Relaxed surfaces of Sc2O3 (C2/m)

Miller indices refer to the conventional cell with roughly a = 13.2 Å, b = 3.2 Å, c = 8.0 Å, beta = 100.6°. A slab's termination, or an adsorbate's site, needn't be the most stable one. Unless it was free, the lattice is the bulk crystal's, which may come from another functional.

A (401) slab (36 O and 24 Sc atoms), relaxed in r2SCAN:
60
Lattice="3.1921 0 0 -1.5961 18.3983 0 0 0 25.9789" pbc="T T F"
O 0 12.937 7.756
O 0 0.451 7.914
O 0 10.137 8.129
O 1.596 6.871 8.21
Sc 1.596 11.786 8.362
O 1.596 4.03 8.62
Sc 0 5.704 8.609
Sc 0 17.995 8.744
Sc 0 2.444 8.931
Sc 1.596 8.881 8.926
Sc 0 14.512 9.048
O 1.596 16.111 9.051
O 1.596 1.444 9.646
O 1.596 13.411 9.7
O 0 8.34 10.183
O 1.596 10.683 10.325
O 0 5.565 10.595
O 0 17.694 10.905
O 0 2.954 10.981
Sc 1.596 4.372 11.349
Sc 1.596 16.464 11.257
O 0 14.926 11.377
Sc 0 10.159 11.498
Sc 1.596 1.383 11.706
Sc 1.596 13.278 11.704
Sc 0 7.193 11.907
O 0 12.164 12.185
O 1.596 8.649 12.282
O 1.596 5.998 12.656
O 0 0.856 12.861
O 1.596 3.179 13.117
O 1.596 16.435 13.323
O 1.596 13.784 13.697
O 0 10.27 13.794
Sc 0 15.24 14.072
Sc 0 2.652 14.273
Sc 1.596 9.155 14.275
Sc 0 12.274 14.481
O 0 7.508 14.601
Sc 1.596 18.061 14.63
Sc 1.596 5.97 14.722
O 1.596 1.081 14.998
O 0 4.74 15.074
O 0 16.869 15.383
O 1.596 11.751 15.654
O 0 14.093 15.796
O 0 2.591 16.333
O 1.596 9.023 16.279
O 1.596 6.323 16.928
Sc 0 7.922 16.931
Sc 1.596 1.591 17.048
Sc 1.596 13.552 17.053
Sc 0 4.438 17.235
O 0 0.005 17.359
Sc 0 16.729 17.37
Sc 1.596 10.648 17.617
O 0 12.296 17.85
O 1.596 15.562 17.769
O 1.596 3.584 18.065
O 0 9.497 18.222

A (110) slab (36 O and 24 Sc atoms), relaxed in r2SCAN:
60
Lattice="6.8118 0 0 -1.4304 7.8658 0 0 0 28.0815" pbc="T T F"
O 4.437 6.012 7.699
Sc -0.624 6.813 8.192
O 1.142 7.799 8.173
O 2.164 4.872 8.541
Sc 2.792 6.709 8.633
Sc 4.367 4.301 9.039
O 5.913 2.949 9.242
O -0.475 5.413 9.538
O 0.217 0.154 9.599
Sc 0.983 3.945 9.832
Sc 2.292 0.991 9.988
O 3.104 2.908 10.107
O 4.181 0.164 10.27
Sc 5.773 1.513 10.598
O 3.845 5.551 10.616
Sc -1.141 6.431 11.198
O 0.81 2.164 11.339
O 0.558 7.54 11.535
O 1.444 4.843 11.606
Sc 2.454 6.733 11.915
Sc 3.55 3.901 12.036
O 5.087 2.539 12.267
O 4.551 7.678 12.498
O 5.561 5.032 12.665
Sc 0.3 3.674 12.901
Sc 1.554 0.955 13.104
O 2.446 2.815 13.375
O 3.421 0.094 13.546
O 3.049 5.455 13.691
Sc 5.045 1.269 13.843
Sc 4.904 6.188 14.238
O 0.089 2.003 14.391
O -0.284 7.363 14.535
O 0.691 4.643 14.707
Sc 1.583 6.503 14.977
Sc 2.838 3.784 15.181
O 4.388 2.426 15.416
O 3.968 7.646 15.584
O 4.862 4.919 15.815
Sc -0.412 3.557 16.046
Sc 0.684 0.725 16.166
O 1.694 2.615 16.475
O 1.149 7.784 16.546
O 2.328 5.294 16.743
Sc 4.278 1.027 16.883
O 6.105 1.907 17.465
Sc 4.176 5.945 17.484
O -1.043 7.293 17.812
O 0.034 4.55 17.974
Sc 0.845 6.467 18.094
Sc 2.155 3.513 18.249
O 3.612 2.045 18.544
O 2.921 7.303 18.482
O 4.036 4.509 18.84
Sc 5.582 3.157 19.042
Sc 0.346 0.749 19.449
O 0.974 2.586 19.541
Sc 3.761 0.645 19.889
O 0.565 7.524 19.909
O 5.513 1.446 20.382

A (11-3) slab (45 O and 30 Sc atoms), relaxed in r2SCAN:
75
Lattice="6.8118 0 0 3.1376 11.9216 0 0 0 24.4086" pbc="T T F"
O 1.896 1.347 7.534
O 7.136 5.085 7.723
Sc 6.606 7.226 7.748
O 4.727 6.297 7.837
O 6.762 9.176 7.767
Sc 1.357 3.276 7.874
Sc 5.182 4.343 8.093
O 3.791 10.3 8.129
O 6.228 2.488 8.181
Sc 0.32 0.312 8.348
O 3.405 3.335 8.386
Sc 3.678 1.141 8.571
O 8.51 7.244 8.6
O 8.282 11.667 8.597
Sc 8.783 9.285 8.714
Sc 5.45 9.723 9.225
Sc 4.162 6.729 9.75
O 5.79 11.7 9.717
O 1.226 3.653 9.84
Sc 7.709 5.742 9.813
O 6.125 7.436 9.769
O 3.67 8.645 10.01
O 5.293 4.617 10.099
O 6.966 0.746 10.322
Sc 6.331 2.648 10.387
O 7.759 9.591 10.432
O 4.403 1.837 10.51
Sc 3.118 3.546 10.613
O 2.728 5.589 10.628
Sc 8.191 11.542 10.816
Sc 1.762 0.095 11.526
Sc 6.802 8.153 11.694
O 7.255 6.041 11.789
O 5.422 9.855 11.808
O 2.139 2.101 11.959
Sc 3.584 8.92 12.014
O 2.953 10.912 12.072
O 4.568 7.001 12.204
O 6.183 3.09 12.337
Sc 5.552 5.082 12.394
O 6.997 11.901 12.45
O 3.714 4.147 12.6
O 8.693 7.96 12.62
Sc 2.334 5.849 12.714
Sc 4.236 1.985 12.883
Sc 0.945 2.46 13.592
O 6.408 8.412 13.781
Sc 6.018 10.456 13.796
O 1.595 0.244 13.899
O 1.377 4.411 13.976
Sc 9.617 11.354 14.022
O 5.844 1.334 14.086
O 3.843 9.385 14.31
O 5.466 5.357 14.399
O 3.011 6.566 14.639
Sc 8.239 8.259 14.595
O 7.91 10.349 14.569
O 3.346 2.302 14.692
Sc 4.974 7.273 14.659
Sc 3.686 4.279 15.184
Sc 7.165 4.717 15.695
Sc 2.321 0.939 15.837
O 0.854 2.335 15.812
O 7.438 6.758 15.809
O 5.731 10.667 16.023
Sc 5.678 1.769 16.061
O 9.72 11.514 16.227
O 5.345 3.701 16.28
Sc 3.954 9.659 16.315
Sc 7.779 10.725 16.534
O 2.374 4.826 16.641
O 4.409 7.705 16.572
Sc 2.53 6.776 16.661
O 8.812 8.917 16.686
O 4.102 0.733 16.875

A (11-2) slab (45 O and 30 Sc atoms), relaxed in r2SCAN:
75
Lattice="6.8118 0 0 -2.9263 9.8037 0 0 0 27.1699" pbc="T T F"
O 2.886 4.551 7.717
O 1.886 1.066 7.837
O -2.091 7.724 7.921
Sc 3.055 6.44 8.273
Sc -2.633 9.661 8.341
Sc 1.581 3.047 8.412
O 2.226 9.003 8.425
O 6.109 2.046 8.665
Sc 3.654 0.552 8.809
O 0.002 4.812 8.803
Sc 4.954 3.806 8.887
Sc -0.616 6.844 9.097
O 3.408 2.537 9.299
O 4.455 5.743 9.478
O 1.69 6.605 9.786
O -0.132 8.779 9.768
O -2.74 9.653 10.342
O 1.187 2.934 10.455
Sc 2.094 8.47 10.632
Sc -0.479 1.746 10.759
Sc 0.811 4.93 10.845
O 4.469 0.789 10.936
O 5.243 3.666 11.086
Sc 3.055 2.518 11.314
O -0.626 6.586 11.274
Sc 4.311 5.682 11.478
Sc -1.216 8.799 11.517
O 2.653 4.558 11.739
O 3.651 7.597 11.792
O 2.127 0.862 12.267
O 1 8.387 12.431
O 6.239 1.667 12.841
O 0.401 4.758 12.916
Sc 4.272 0.475 13.164
Sc 5.657 3.511 13.347
O 3.733 2.711 13.432
Sc 0.061 6.765 13.383
O 4.568 5.566 13.585
O -1.409 8.421 13.737
Sc 2.263 4.368 13.787
Sc 3.479 7.622 13.823
Sc 0.978 0.854 14.006
O 1.923 6.375 14.254
O 2.897 9.466 14.329
O 1.324 2.746 14.739
O 3.124 0.467 14.903
O 5.485 3.536 15.378
O -0.328 6.575 15.431
Sc 3.541 2.334 15.653
Sc 4.825 5.451 15.691
O 2.95 4.546 15.896
Sc -0.731 8.615 15.856
O 3.893 7.467 16.084
O 0.782 0.541 16.233
Sc 1.513 6.203 16.325
Sc 2.804 9.387 16.411
Sc 0.23 2.662 16.538
O 1.138 8.199 16.715
O 5.064 1.48 16.828
O 2.457 2.354 17.402
O 0.634 4.528 17.384
O 4.681 5.39 17.692
O -1.083 8.596 17.87
Sc 2.94 4.289 18.073
Sc 4.182 7.327 18.283
Sc 1.597 0.777 18.361
O 2.322 6.321 18.366
O 3.027 9.087 18.505
O 0.098 2.13 18.745
Sc 4.958 1.472 18.828
Sc 0.743 8.086 18.758
Sc -0.73 4.693 18.897
O 4.415 3.409 19.249
O 3.364 0.263 19.333
O -0.562 6.582 19.453

A (100) slab (36 O and 24 Sc atoms), relaxed in r2SCAN:
60
Lattice="6.3842 0 0 0 7.9948 0 0 0 27.9182" pbc="T T F"
O 0 1.074 7.717
O 3.192 3.328 7.797
O 0 3.727 7.884
Sc 1.468 2.431 8.216
Sc 4.916 2.431 8.216
O 1.601 6.269 9.136
O 4.783 6.269 9.136
Sc 0 7.865 9.296
Sc 3.192 4.728 9.359
Sc 0 4.924 9.496
O 1.776 0.959 9.607
O 4.609 0.959 9.607
Sc 3.192 7.478 10.011
O 1.583 3.583 10.102
O 4.801 3.583 10.102
O 3.192 5.679 11.294
O 0 0.537 11.516
Sc 1.589 1.871 11.473
Sc 4.795 1.871 11.473
O 0 5.633 11.475
O 3.192 0.53 11.749
O 3.192 3.136 12.294
Sc 1.597 4.775 12.286
Sc 4.787 4.775 12.286
O 0 3.1 12.369
Sc 0 7.665 13.42
O 1.618 6.42 13.57
O 4.766 6.42 13.57
Sc 3.192 7.691 13.585
O 1.567 1.219 13.959
O 4.817 1.219 13.959
Sc 3.192 2.741 14.333
O 1.618 4.012 14.348
O 4.766 4.012 14.348
Sc 0 2.767 14.498
O 0 7.332 15.55
Sc 1.597 5.657 15.632
Sc 4.787 5.657 15.632
O 3.192 7.296 15.624
O 3.192 1.907 16.169
Sc 1.589 0.567 16.445
Sc 4.795 0.567 16.445
O 0 1.901 16.402
O 0 4.799 16.443
O 3.192 4.753 16.624
O 1.583 6.849 17.816
O 4.801 6.849 17.816
Sc 3.192 2.954 17.907
O 1.776 1.479 18.311
O 4.609 1.479 18.311
Sc 0 5.509 18.422
Sc 0 2.567 18.622
Sc 3.192 5.704 18.559
O 1.601 4.163 18.782
O 4.783 4.163 18.782
Sc 1.468 0.006 19.703
Sc 4.916 0.006 19.703
O 0 6.706 20.034
O 3.192 7.104 20.122
O 0 1.363 20.202

A (511) slab (54 O and 36 Sc atoms), relaxed in r2SCAN:
90
Lattice="8.6085 0 0 -1.8273 10.2078 0 0 0 26.1352" pbc="T T F"
O 4.629 0.584 7.37
Sc 3.302 2.091 7.689
O -0.866 5.286 7.726
O 7.162 2.712 7.964
O 1.853 7.184 8.016
Sc 5.943 4.544 8.204
O 1.907 3.622 8.299
Sc 1.965 9.259 8.468
Sc 6.376 0.975 8.559
O 4.545 5.987 8.589
Sc -0.045 6.863 8.553
O 6.036 9.927 8.582
O 4.569 3.013 8.831
O 2.467 0.846 8.893
Sc -0.053 3.733 8.903
Sc 2.715 5.425 9.146
O 6.796 7.408 9.614
O 0.5 8.567 9.698
O 3.413 9.372 9.781
Sc 4.756 7.681 9.881
Sc -1.331 9.424 9.968
O 6.602 4.431 10.068
O 0.528 5.733 10.186
Sc 2.329 2.038 10.503
O 6.445 1.565 10.578
O 3.108 6.774 10.695
O 0.472 2.897 10.754
Sc 5.18 3.118 10.825
O 2.999 4.14 10.914
Sc 7.116 6.035 11.168
Sc 1.34 7.534 11.294
O 1.265 0.545 11.412
O 5.612 9.49 11.366
Sc 5.393 0.006 11.725
O 3.959 1.614 11.714
O 5.364 6.787 11.813
Sc 8.053 1.388 11.938
Sc 1.081 4.265 12.206
O -0.616 7.857 12.297
Sc 3.78 5.535 12.384
O 1.96 9.059 12.455
O 5.292 4.072 12.613
O -0.712 5.127 12.8
O 1.713 6.288 12.918
Sc 5.971 8.339 13.028
Sc 0.167 9.793 13.108
O 6.252 1.637 13.217
O 0.068 2.797 13.335
O 2.673 3.852 13.522
O 4.178 9.073 13.68
O 8.581 0.067 13.838
Sc 4.185 2.389 13.751
Sc 6.884 3.659 13.929
Sc -0.088 6.537 14.197
O 2.601 1.137 14.322
O 4.006 6.31 14.421
Sc 2.572 7.919 14.41
O 6.7 7.38 14.723
Sc 6.625 0.39 14.841
O 0.525 8.642 14.769
Sc 0.849 1.889 14.967
O 4.966 3.784 15.221
Sc 2.784 4.806 15.31
O 4.857 1.15 15.44
O 7.493 5.027 15.381
Sc 5.636 5.886 15.632
O 1.52 6.36 15.557
O 7.437 2.191 15.949
O 1.363 3.494 16.067
Sc -1.14 8.708 16.167
Sc 3.209 0.243 16.255
O 2.724 8.76 16.354
O 5.638 9.565 16.437
O 1.169 0.516 16.521
Sc 5.25 2.499 16.99
Sc -0.59 4.191 17.233
O 5.498 7.078 17.242
O 3.396 4.911 17.305
O 3.42 1.937 17.546
Sc 8.01 1.062 17.582
Sc 1.589 6.949 17.576
O 0.102 8.205 17.554
Sc 4.173 8.873 17.667
O 6.058 4.302 17.837
Sc 2.022 3.38 17.932
O 6.112 0.74 18.119
O 0.803 5.212 18.171
O 0.223 2.638 18.409
Sc 4.663 5.833 18.446
O 3.336 7.34 18.765

A (312) slab (45 O and 30 Sc atoms), relaxed in r2SCAN:
75
Lattice="8.1719 0 0 2.5484 9.9087 0 0 0 24.8964" pbc="T T F"
O 1.561 0.75 7.489
O 5.341 7.078 7.572
O 2.678 7.106 7.704
Sc 3.98 8.669 7.818
O 6.624 2.82 8.132
Sc 4.022 5.527 8.071
Sc 7.477 4.594 8.217
O 9.065 3.526 8.43
O 3.717 3.218 8.56
Sc 8.255 1.659 8.682
Sc 3.137 1.226 8.761
O 8.197 8.648 9.111
O 5.658 5.115 9.24
Sc 6.61 7.483 9.205
O 5.307 9.104 9.299
O 2.538 9.359 9.394
O 8.237 5.991 9.489
Sc 9.873 7.347 9.463
O 3.018 5.635 9.761
Sc 5.487 3.071 9.89
Sc 2.215 3.817 9.961
O 4.605 1.21 10.211
O 1.761 1.63 10.251
O 7.146 1.813 10.451
Sc 8.791 9.859 10.636
Sc 4.012 9.368 10.908
Sc 4.679 5.756 11.243
O 6.231 7.138 11.164
O 3.772 3.589 11.348
O 3.435 7.51 11.288
O 9.201 4.067 11.585
O 8.808 7.8 11.615
O 6.398 4.358 11.662
Sc 7.972 5.745 11.668
Sc 8.437 2.238 12.001
Sc 3.788 1.586 12.139
O 0 0 12.448
O 5.381 9.66 12.376
O 5.339 0.248 12.52
Sc 6.933 8.322 12.757
Sc 2.283 7.671 12.896
Sc 2.748 4.163 13.229
O 4.322 5.55 13.235
O 1.912 2.108 13.281
O 1.519 5.842 13.312
O 6.949 6.32 13.548
O 7.285 2.398 13.609
O 4.49 2.771 13.732
Sc 6.041 4.152 13.653
Sc 6.708 0.541 13.988
Sc 1.929 0.05 14.261
O 3.574 8.096 14.445
O 8.96 8.279 14.646
O 6.115 8.699 14.686
Sc 8.505 6.092 14.935
Sc 5.234 6.837 15.006
O 7.702 4.274 15.135
Sc 0.848 2.562 15.433
O 2.484 3.918 15.407
O 8.183 0.549 15.502
O 5.413 0.805 15.598
Sc 4.11 2.426 15.692
O 5.062 4.794 15.656
O 2.523 1.261 15.785
Sc 7.584 8.683 16.135
Sc 2.465 8.25 16.215
O 7.003 6.691 16.336
O 1.655 6.383 16.467
Sc 3.243 5.315 16.679
Sc 6.698 4.382 16.826
O 4.097 7.088 16.765
Sc 6.74 1.24 17.079
O 8.042 2.802 17.192
O 5.379 2.831 17.325
O 9.159 9.159 17.407
